Relaxed structures from a DFT study of gaseous [ZnBr2]2; name: zinc dibromide dimer

They can include metastable forms and fragments. An ion may have rearranged or come apart. Learned potentials proposed many of the starting structures.

The neutral form of (ZnBr2)2 (4 Br and 2 Zn atoms, singlet), relaxed in ωB97X-D3(BJ):
6
pbc="F F F"
Zn -0.977 1.035 0.704
Br -1.018 -1.378 0.612
Br -2.348 2.498 1.718
Zn 0.975 -1.035 -0.707
Br 1.012 1.379 -0.621
Br 2.356 -2.498 -1.706

The cation of (ZnBr2)2 (4 Br and 2 Zn atoms, charge +1, doublet), relaxed in ωB97X-D3(BJ):
6
pbc="F F F"
Zn -0.809 1.137 0.588
Br -0.437 -1.42 0.63
Br -2.392 1.82 1.968
Zn 1.178 -0.52 -1.029
Br 0.855 1.757 -1.068
Br 1.605 -2.774 -1.089

The anion of (ZnBr2)2 (4 Br and 2 Zn atoms, charge -1, doublet), relaxed in ωB97X-D3(BJ):
6
pbc="F F F"
Zn -1.611 1.215 -0.544
Br -1.414 -1.342 -0.993
Br -0.756 0.824 1.882
Zn 0.57 -0.434 0.195
Br 0.844 1.514 -1.333
Br 2.367 -1.777 0.793
